Relaxed structures: P-62m TaN(10-11) on Pna21 ZnSiN2(010)

2 cells of TaN(10-11) on 2 of ZnSiN2(010), with [1-210] along [001]; the film is strained by −2.3% and −3.4% in the plane and +2.0% along its normal. The learned potential PET-MAD placed the film on the substrate, for up to three pairs of terminations. DFT then relaxed up to 6 Å on each side of the interface, with the rest of the substrate held and the rest of the film rigid, and the same atoms of each slab alone.

The interface (78 N, 24 Si, 30 Ta and 24 Zn atoms), relaxed in r2SCAN+rVV10:
156
Lattice="5.0186 0 0 0 10.4577 0 0 0 44.8" pbc="T T F"
N 3.021 2.119 7.103
N 3.021 7.348 7.103
Zn 4.898 2.077 7.396
Zn 4.898 7.306 7.396
N 0.799 0.33 7.502
N 0.799 5.558 7.502
Si 2.425 0.675 7.609
Si 2.425 5.904 7.609
N 3.295 4.924 8.694
N 3.295 10.153 8.694
Zn 2.499 3.094 8.785
Zn 2.499 8.322 8.785
Si 0.018 4.845 8.857
Si 0.018 10.074 8.857
N 0.479 3.181 9.033
N 0.479 8.41 9.033
N 0.472 0.561 10.274
N 0.472 5.79 10.274
Si 5.011 2.239 10.43
Si 5.011 7.468 10.43
Zn 2.509 0.447 10.474
Zn 2.509 5.676 10.474
N 3.272 2.33 10.578
N 3.272 7.559 10.578
N 0.766 2.91 11.829
N 0.766 8.138 11.829
Si 2.505 2.994 11.982
Zn 0 4.793 11.99
Si 2.505 8.223 11.982
Zn 0 10.021 11.99
N 2.985 4.665 12.153
N 2.985 9.894 12.153
N 2.985 2.051 13.379
N 2.985 7.28 13.379
Si 2.506 0.38 13.546
Si 2.506 5.609 13.546
Zn 0 2.178 13.55
Zn 0 7.407 13.55
N 0.771 0.291 13.71
N 0.771 5.52 13.71
N 3.28 4.938 14.944
N 3.28 10.166 14.944
Zn 2.51 3.051 15.104
Si 5.015 4.849 15.108
Zn 2.51 8.28 15.104
Si 5.015 10.078 15.108
N 0.476 3.178 15.276
N 0.476 8.407 15.276
N 0.476 0.563 16.501
N 0.476 5.792 16.501
Zn 2.51 0.436 16.672
Si 5.015 2.235 16.668
Zn 2.51 5.665 16.672
Si 5.015 7.463 16.668
N 3.28 2.323 16.832
N 3.28 7.552 16.832
N 0.771 2.906 18.067
N 0.771 8.134 18.067
Si 2.506 2.994 18.23
Zn 0 4.792 18.226
Si 2.506 8.223 18.23
Zn 0 10.021 18.226
N 2.985 4.665 18.398
N 2.985 9.894 18.398
N 2.975 2.045 19.62
N 2.992 7.292 19.638
Si 2.512 0.37 19.788
Zn 5.003 2.156 19.767
Si 2.495 5.623 19.787
Zn 0.012 7.442 19.822
N 0.779 0.273 19.95
N 0.756 5.549 19.936
N 3.248 4.955 21.201
N 3.311 10.136 21.167
Zn 2.428 3.061 21.312
Si 4.991 4.864 21.319
N 0.397 3.188 21.442
Zn 2.568 8.26 21.405
Si 0.027 10.092 21.377
N 0.517 8.417 21.579
N 0.516 0.651 22.711
N 0.491 5.785 22.73
Zn 2.555 0.455 22.863
Si 4.913 2.289 22.871
Zn 2.445 5.638 22.933
N 3.171 2.365 23.034
Si 0.105 7.473 22.999
N 3.385 7.388 23.202
N 0.585 3.088 24.19
Zn 4.589 4.865 24.304
N 0.98 8.226 24.317
Si 2.244 2.827 24.44
N 3.316 9.885 24.354
Si 2.697 8.327 24.458
Zn 0.378 10.261 24.541
N 2.768 4.372 25.091
N 2.576 1.663 25.739
N 0.039 6.308 25.813
N 2.949 8.047 26.266
Ta 3.459 10.31 26.319
Ta 1.122 4.812 26.493
Ta 0.893 8.019 26.575
Ta 3.663 2.959 26.874
N 0.596 2.898 26.966
Ta 1.031 0.917 27.159
Ta 3.585 6.118 27.206
N 0.015 9.496 27.664
N 2.622 4.343 27.892
N 2.542 10.304 28.249
N 0.079 5.12 28.348
Ta 3.543 8.57 28.806
Ta 1.065 3.327 28.934
N 0.525 1.325 29.287
Ta 3.546 1.322 29.259
Ta 1.052 6.59 29.269
N 3.049 6.583 29.282
Ta 1.042 9.794 29.643
Ta 3.576 4.59 29.732
N 0.054 8.036 30.236
N 2.596 2.781 30.283
N 0.07 3.576 30.808
N 2.572 8.824 30.755
Ta 3.56 7.045 31.344
Ta 1.055 1.791 31.356
Ta 1.044 5.041 31.766
N 3.04 5.04 31.763
N 0.531 10.269 31.763
Ta 3.553 10.27 31.766
Ta 3.556 3.042 32.176
Ta 1.046 8.271 32.176
N 2.583 1.263 32.749
N 0.073 6.492 32.749
N 0.072 2.057 33.269
N 2.582 7.286 33.269
Ta 1.051 0.28 33.845
Ta 3.56 5.509 33.845
Ta 1.045 3.493 34.274
N 3.035 3.519 34.258
N 0.526 8.748 34.258
Ta 3.554 8.722 34.274
Ta 3.557 1.529 34.661
Ta 1.047 6.758 34.661
N 0.079 4.979 35.233
N 2.588 10.207 35.233
N 0.086 0.563 35.738
N 2.595 5.792 35.738
Ta 3.544 3.913 36.346
Ta 1.035 9.142 36.346
N 3.009 1.946 36.84
Ta 1.023 2.075 36.756
N 0.5 7.175 36.84
Ta 3.533 7.304 36.756
Ta 1.031 5.178 37.038
Ta 3.54 10.407 37.038
N 0.114 3.555 37.671
N 2.623 8.784 37.671

The strained slab of P-62m TaN(10-11) alone (30 N and 30 Ta atoms), relaxed in r2SCAN+rVV10:
60
Lattice="5.0186 0 0 0 10.4577 0 0 0 25.6" pbc="T T F"
N 2.573 1.359 6.914
N 0.064 6.588 6.914
Ta 0.985 4.97 7.5
Ta 3.495 10.198 7.5
Ta 3.497 2.842 7.846
N 0.469 2.94 7.793
Ta 0.987 8.07 7.846
N 2.978 8.169 7.793
Ta 0.99 0.961 8.201
Ta 3.499 6.19 8.201
N 2.547 4.334 8.849
N 0.038 9.563 8.849
N 0.026 5.157 9.329
N 2.535 10.386 9.329
Ta 1.009 3.366 9.895
Ta 3.518 8.595 9.895
N 0.497 1.373 10.314
Ta 3.52 1.376 10.312
Ta 1.011 6.605 10.312
N 3.006 6.601 10.314
Ta 3.522 4.617 10.722
Ta 1.012 9.845 10.722
N 2.542 2.836 11.299
N 0.032 8.065 11.299
N 0.029 3.623 11.815
N 2.538 8.852 11.815
Ta 1.017 1.843 12.379
Ta 3.526 7.072 12.379
Ta 1.008 5.078 12.799
N 3.005 5.077 12.797
N 0.496 10.306 12.797
Ta 3.517 10.307 12.799
Ta 3.52 3.079 13.209
Ta 1.011 8.308 13.209
N 2.547 1.3 13.782
N 0.038 6.529 13.782
N 0.037 2.095 14.302
N 2.546 7.324 14.302
Ta 1.015 0.317 14.879
Ta 3.525 5.546 14.879
Ta 1.01 3.53 15.308
N 3 3.556 15.291
N 0.49 8.785 15.291
Ta 3.519 8.759 15.308
Ta 3.521 1.566 15.695
Ta 1.012 6.795 15.695
N 0.043 5.016 16.267
N 2.553 10.245 16.267
N 0.05 0.601 16.771
N 2.56 5.829 16.771
Ta 3.509 3.95 17.379
Ta 1 9.179 17.379
Ta 0.988 2.112 17.789
Ta 3.497 7.341 17.789
N 2.973 1.983 17.873
N 0.464 7.212 17.873
Ta 0.996 5.216 18.072
Ta 3.505 10.445 18.072
N 0.079 3.593 18.704
N 2.588 8.822 18.704

The interface (78 N, 24 Si, 30 Ta and 24 Zn atoms), relaxed in r2SCAN+rVV10:
156
Lattice="5.0186 0 0 0 10.4577 0 0 0 44.8" pbc="T T F"
N 0.751 2.886 7.157
N 0.751 8.115 7.157
Zn 4.914 4.562 7.469
N 3.003 4.673 7.542
Zn 4.914 9.791 7.469
N 3.003 9.901 7.542
Si 2.286 3.154 7.641
Si 2.286 8.383 7.641
N 3.003 2.047 8.728
N 3.003 7.276 8.728
Zn 5.012 2.131 8.835
Zn 5.012 7.36 8.835
Si 2.498 0.385 8.899
Si 2.498 5.614 8.899
N 0.764 0.284 9.073
N 0.764 5.513 9.073
N 3.273 4.958 10.322
N 3.273 10.187 10.322
Zn 2.506 3.071 10.51
Si 5.015 4.846 10.483
Zn 2.506 8.3 10.51
Si 5.015 10.075 10.483
N 0.473 3.169 10.63
N 0.473 8.397 10.63
N 0.478 0.561 11.873
N 0.478 5.79 11.873
Zn 2.509 0.439 12.049
Si 0 2.233 12.03
Zn 2.509 5.668 12.049
Si 0 7.462 12.03
N 3.28 2.323 12.196
N 3.28 7.552 12.196
N 0.771 2.906 13.431
N 0.771 8.134 13.431
Si 2.506 2.994 13.595
Zn 0 4.792 13.591
Si 2.506 8.223 13.595
Zn 0 10.021 13.591
N 2.985 4.665 13.762
N 2.985 9.894 13.762
N 2.985 2.051 14.987
N 2.985 7.28 14.987
Si 2.506 0.38 15.155
Zn 0 2.178 15.159
Si 2.506 5.609 15.155
Zn 0 7.407 15.159
N 0.771 0.291 15.319
N 0.771 5.52 15.319
N 3.28 4.938 16.553
N 3.28 10.166 16.553
Zn 2.51 3.051 16.713
Si 5.015 4.849 16.717
Zn 2.51 8.28 16.713
Si 5.015 10.078 16.717
N 0.476 3.178 16.884
N 0.476 8.407 16.884
N 0.476 0.563 18.11
N 0.476 5.792 18.11
Zn 2.51 0.436 18.281
Si 5.015 2.235 18.277
Zn 2.51 5.665 18.281
Si 5.015 7.463 18.277
N 3.28 2.323 18.441
N 3.28 7.552 18.441
N 0.778 2.91 19.68
N 0.761 8.141 19.671
Si 2.517 2.996 19.84
Si 2.497 8.217 19.838
Zn 5.017 10.031 19.828
Zn 0.005 4.792 19.854
N 2.988 4.669 20.017
N 2.982 9.891 19.975
N 3.028 2.05 21.217
N 2.944 7.27 21.244
Zn 4.971 7.369 21.341
Si 2.524 0.386 21.36
Zn 0.04 2.24 21.447
Si 2.495 5.595 21.416
N 0.786 0.333 21.542
N 0.763 5.512 21.605
N 3.304 10.07 22.692
N 3.293 4.931 22.826
Si 0.01 10.073 22.908
Zn 2.622 3.014 22.986
Zn 2.334 8.224 22.981
N 0.33 8.394 23.021
Si 0.013 4.923 23.068
N 0.623 3.266 23.223
N 0.676 0.444 24.343
Zn 2.628 0.228 24.386
N 3.517 1.958 24.374
N 0.351 6.03 24.391
Si 4.612 7.619 24.388
Si 0.213 2.15 24.503
Zn 2.414 5.498 24.521
N 2.922 7.583 24.838
N 0.156 8.591 25.743
N 2.516 3.759 25.957
Ta 3.47 2.009 26.377
Ta 1.154 6.937 26.415
Ta 0.98 10.274 26.611
N 2.973 10.327 26.635
Ta 3.61 5.035 26.953
N 0.555 5.06 26.968
Ta 3.595 8.315 27.111
Ta 1.02 3.092 27.161
N 0.038 1.245 27.714
N 2.626 6.535 27.814
N 2.536 2.081 28.32
N 0.084 7.326 28.265
Ta 3.527 0.303 28.796
Ta 1.057 5.548 28.904
Ta 1.043 8.785 29.233
N 3.036 8.779 29.232
N 0.524 3.537 29.304
Ta 3.546 3.532 29.306
Ta 1.028 1.54 29.66
Ta 3.573 6.8 29.679
N 0.048 10.223 30.224
N 2.584 5.006 30.282
N 2.564 0.562 30.756
N 0.06 5.791 30.788
Ta 1.049 4.003 31.348
Ta 3.552 9.246 31.324
N 0.524 2.015 31.752
Ta 3.546 2.016 31.754
Ta 1.037 7.245 31.754
N 3.034 7.244 31.752
Ta 1.04 0.017 32.164
Ta 3.549 5.246 32.164
N 2.576 3.467 32.737
N 0.067 8.696 32.737
N 0.066 4.261 33.257
N 2.575 9.49 33.257
Ta 1.044 2.484 33.834
Ta 3.554 7.712 33.834
N 0.519 0.494 34.246
N 3.029 5.722 34.246
Ta 3.548 0.468 34.263
Ta 1.038 5.697 34.263
Ta 3.55 3.733 34.65
Ta 1.041 8.961 34.65
N 2.581 1.953 35.222
N 0.072 7.182 35.222
N 0.079 2.767 35.726
N 2.589 7.996 35.726
Ta 1.028 0.888 36.334
Ta 3.538 6.117 36.334
Ta 1.017 4.279 36.744
Ta 3.526 9.508 36.744
N 3.002 4.149 36.828
N 0.493 9.378 36.828
Ta 3.534 2.153 37.027
Ta 1.025 7.382 37.027
N 2.617 0.53 37.659
N 0.107 5.759 37.659
